Relaxed crystal structures

(C3H7ON)(CH4ON2)3 (P-1), relaxed in r2SCAN+rVV10:
{"group": "P-1", "cell": {"a": 7.113, "b": 10.022, "c": 10.897, "alpha": 64.03, "beta": 76.27, "gamma": 66.07}, "sites": [["C", "2i", 0.0361, 0.4594, 0.1971], ["C", "2i", 0.1563, 0.7768, 0.3431], ["C", "2i", 0.1905, 0.0192, 0.147], ["C", "2i", 0.2805, 0.7765, 0.1152], ["C", "2i", 0.3427, 0.209, 0.6682], ["C", "2i", 0.4169, 0.6744, 0.7258], ["H", "2i", 0.0613, 0.4845, 0.6358], ["H", "2i", -0.0075, 0.8361, 0.3644], ["H", "2i", 0.0562, 0.0914, 0.0862], ["H", "2i", 0.1854, 0.3672, 0.371], ["H", "2i", 0.1655, 0.3731, 0.0485], ["H", "2i", 0.1836, 0.6532, 0.3669], ["H", "2i", 0.1675, 0.0532, 0.233], ["H", "2i", 0.2154, 0.253, 0.8384], ["H", "2i", 0.2458, 0.7833, 0.4076], ["H", "2i", 0.2486, 0.5668, 0.8909], ["H", "2i", 0.3126, 0.2855, 0.1925], ["H", "2i", 0.2908, 0.652, 0.1655], ["H", "2i", 0.3277, 0.0402, 0.0839], ["H", "2i", 0.2941, 0.0519, 0.8641], ["H", "2i", 0.3223, 0.7097, 0.9034], ["H", "2i", 0.3509, 0.5091, 0.6954], ["H", "2i", 0.4705, 0.1323, 0.5144], ["H", "2i", 0.4458, -0.018, 0.6711], ["H", "2i", 0.4949, 0.3931, 0.4357], ["O", "2i", 0.1227, 0.4394, 0.8658], ["O", "2i", 0.3168, 0.3521, 0.5924], ["O", "2i", 0.3253, 0.8373, 0.9905], ["O", "2i", 0.4934, 0.2247, 0.3256], ["N", "2i", 0.0621, 0.4514, 0.3188], ["N", "2i", 0.1805, 0.358, 0.1447], ["N", "2i", 0.2172, 0.8523, 0.1997], ["N", "2i", 0.2713, 0.1665, 0.8005], ["N", "2i", 0.3227, 0.6458, 0.852], ["N", "2i", 0.4436, 0.0948, 0.6182], ["N", "2i", 0.4182, 0.5924, 0.6554]]}
